Relaxed surfaces of In2AsP (P-4m2)

Miller indices refer to the conventional cell with roughly a = 4.3 Å, c = 6.0 Å. A slab's termination, or an adsorbate's site, needn't be the most stable one. Unless it was free, the lattice is the bulk crystal's, which may come from another functional.

A (100) slab (4 As, 8 In and 4 P atoms), relaxed in r2SCAN with the first 8 atoms held:
16
Lattice="4.247 0 0 0 6.0062 0 0 0 29.2046" pbc="T T F"
P 2.124 3.003 11.417
In 0 4.457 11.417
As 0 0 13.541
In 2.124 1.549 13.541
P 2.124 3.003 15.664
In 0 4.457 15.664
As 0 0 17.788
In 2.124 1.549 17.788
P 2.124 2.816 7
In 0 4.049 7.584
As 0 0.017 9.284
In 2.124 1.57 9.25
P 2.124 3.048 19.881
In 0 4.514 20.007
In 2.124 1.134 21.538
As 0 5.851 22.311

A (112) slab (7 As, 14 In and 7 P atoms), relaxed in r2SCAN:
28
Lattice="6.0062 0 0 0 8.494 0 0 0 27.1477" pbc="T T F"
As 0.119 4.278 6.904
P 0.069 8.452 7.031
In 4.896 2.1 7.642
In 4.791 6.38 7.679
In 1.427 8.447 9.211
As 2.906 2.132 9.326
In 1.378 4.285 9.251
P 2.906 6.353 9.367
As 5.951 0.006 11.428
P 5.934 4.238 11.416
In 4.416 2.151 11.499
In 4.439 6.339 11.454
In 1.404 4.208 13.528
In 1.404 0.039 13.62
P 2.913 2.123 13.574
As 2.904 6.37 13.574
In 4.416 2.095 15.649
P 5.934 0.009 15.731
As 5.951 4.241 15.72
In 4.439 6.402 15.693
As 2.906 2.114 17.822
P 2.906 6.388 17.781
In 1.427 4.294 17.937
In 1.378 8.456 17.897
In 4.896 2.147 19.506
In 4.791 6.361 19.469
P 0.069 4.289 20.117
As 0.119 8.463 20.244

A (001) slab (6 As, 12 In and 6 P atoms), relaxed in r2SCAN with the first 14 atoms held:
24
Lattice="6.0062 0 0 0 6.0062 0 0 0 32.3585" pbc="T T F"
As 0 0 11.627
As 3.003 3.003 11.627
In 1.502 1.502 13.176
In 4.505 4.505 13.176
P 3.003 0 14.631
P 0 3.003 14.631
In 4.505 1.502 16.085
In 1.502 4.505 16.085
As 0 0 17.634
As 3.003 3.003 17.634
In 1.502 1.502 19.182
In 4.505 4.505 19.182
P 3.003 0 20.637
P 0 3.003 20.637
In 4.505 4.505 8.286
P 2.823 0.18 8.517
P 0.18 2.823 8.517
In 4.505 1.502 10.06
In 1.502 4.505 10.06
In 4.505 1.502 22.107
In 1.502 4.505 22.107
As 3.251 3.251 23.753
As 5.759 5.759 23.753
In 1.502 1.502 23.984

A (111) slab (12 As, 24 In and 12 P atoms), relaxed in r2SCAN:
48
Lattice="6.0062 0 0 0 13.4302 0 0 0 30.4563" pbc="T T F"
As 5.186 0.824 7.467
In 2.856 4.866 7.948
P 5.986 9.517 8.286
In 4.767 11.772 8.415
P 3.466 2.171 8.464
In 1.321 0.839 9.203
In 4.761 7.612 9.444
As 0.086 5.304 9.55
As 2.722 12.127 9.962
In 1.373 9.945 10.421
In 4.571 3.292 10.557
P 2.892 7.992 11.148
P 0.008 1.362 11.358
In 1.35 5.996 11.79
In 4.394 12.85 11.924
As 2.949 4.033 12.519
As 5.895 10.73 12.482
In 4.396 8.675 13.157
In 1.492 1.99 13.309
P 5.93 6.71 13.837
P 2.956 13.428 13.956
In 1.423 11.441 14.503
In 4.41 4.778 14.588
As 2.902 9.368 15.186
As 5.905 2.719 15.27
In 1.407 7.309 15.868
In 4.427 0.647 15.953
P 5.959 12.09 16.501
P 2.927 5.377 16.619
In 4.496 10.097 17.148
In 1.393 3.412 17.299
As 5.952 8.054 17.937
As 2.892 1.357 17.974
In 1.391 12.668 18.532
In 4.353 6.091 18.666
P 3.011 10.726 19.099
P 5.895 4.095 19.308
In 1.568 8.795 19.9
In 4.376 2.143 20.035
As 5.725 13.39 20.494
As 3.089 6.783 20.906
In 1.758 4.475 21.012
In 4.324 11.249 21.253
In 1.764 0.315 22.042
P 0.463 9.916 21.992
P 2.983 2.57 22.17
In 5.859 7.221 22.509
As 2.183 11.263 22.99
